Relaxed crystal structures

LiMnRhO4 (Imma), relaxed in r2SCAN:
{"group": "Imma", "cell": {"a": 6.062, "b": 5.734, "c": 8.246}, "sites": [["Li", "4e", 0, 0.25, 0.1262], ["Mn", "4b", 0, 0, 0.5], ["Rh", "4d", 0.25, 0.25, 0.75], ["O", "8h", 0, 0.984, 0.2706], ["O", "8i", 0.2882, 0.25, 0.9967]]}

NaLiMnO3 (C2/m), relaxed in r2SCAN:
{"group": "C2/m", "cell": {"a": 5.051, "b": 8.65, "c": 5.316, "beta": 106.83}, "sites": [["Mn", "4g", 0, 0.1672, 0], ["Li", "2b", 0, 0.5, 0], ["Li", "2c", 0, 0, 0.5], ["Na", "4h", 0, 0.6575, 0.5], ["O", "4i", 0.1913, 0, 0.2134], ["O", "8j", 0.2427, 0.3231, 0.2]]}

Li3CoMnO5 (C2/m), relaxed in r2SCAN:
{"group": "C2/m", "cell": {"a": 4.881, "b": 14.079, "c": 4.967, "beta": 108.9}, "sites": [["Li", "2a", 0, 0, 0], ["Co", "4g", 0, 0.1995, 0], ["Mn", "4g", 0, 0.4004, 0], ["Li", "2d", 0, 0.5, 0.5], ["Li", "4h", 0, 0.0968, 0.5], ["Li", "4h", 0, 0.3005, 0.5], ["O", "4i", 0.2193, 0.5, 0.2285], ["O", "8j", 0.2527, 0.1066, 0.2239], ["O", "8j", 0.2419, 0.301, 0.2184]]}

Li3MnRhO5 (C2/m), relaxed in r2SCAN:
{"group": "C2/m", "cell": {"a": 5.093, "b": 14.46, "c": 5.025, "beta": 109.66}, "sites": [["Li", "2a", 0, 0, 0], ["Rh", "4g", 0, 0.1974, 0], ["Mn", "4g", 0, 0.4033, 0], ["Li", "2d", 0, 0.5, 0.5], ["Li", "4h", 0, 0.0951, 0.5], ["Li", "4h", 0, 0.3057, 0.5], ["O", "4i", 0.2178, 0.5, 0.2266], ["O", "8j", 0.266, 0.1008, 0.2265], ["O", "8j", 0.2375, 0.3065, 0.2289]]}

LiMnBO3 (P-6), relaxed in r2SCAN:
{"group": "P-6", "cell": {"a": 8.152, "c": 3.135}, "sites": [["Mn", "3j", 0.3602, 0.9889, 0], ["Li", "3k", 0.3, 0.2838, 0.5], ["B", "1a", 0, 0, 0], ["B", "1d", "1/3", "2/3", 0.5], ["B", "1f", "2/3", "1/3", 0.5], ["O", "3j", 0.1949, 0.1152, 0], ["O", "3k", 0.5605, 0.1385, 0.5], ["O", "3k", 0.2506, 0.7789, 0.5]]}

Li3MnScO5 (C2/m), relaxed in r2SCAN:
{"group": "C2/m", "cell": {"a": 5.135, "b": 14.674, "c": 5.069, "beta": 108.78}, "sites": [["Li", "2a", 0, 0, 0], ["Sc", "4g", 0, 0.1938, 0], ["Mn", "4g", 0, 0.4043, 0], ["Li", "2d", 0, 0.5, 0.5], ["Li", "4h", 0, 0.093, 0.5], ["Li", "4h", 0, 0.3151, 0.5], ["O", "4i", 0.2158, 0.5, 0.2196], ["O", "8j", 0.2669, 0.1002, 0.2278], ["O", "8j", 0.2279, 0.3097, 0.2291]]}

Li3MnIrO5 (C2/m), relaxed in r2SCAN:
{"group": "C2/m", "cell": {"a": 5.173, "b": 14.558, "c": 5.028, "beta": 110.17}, "sites": [["Li", "2a", 0, 0, 0], ["Ir", "4g", 0, 0.1964, 0], ["Mn", "4g", 0, 0.4051, 0], ["Li", "2d", 0, 0.5, 0.5], ["Li", "4h", 0, 0.0946, 0.5], ["Li", "4h", 0, 0.3074, 0.5], ["O", "4i", 0.2205, 0.5, 0.2309], ["O", "8j", 0.2686, 0.0996, 0.2255], ["O", "8j", 0.2362, 0.3064, 0.2257]]}
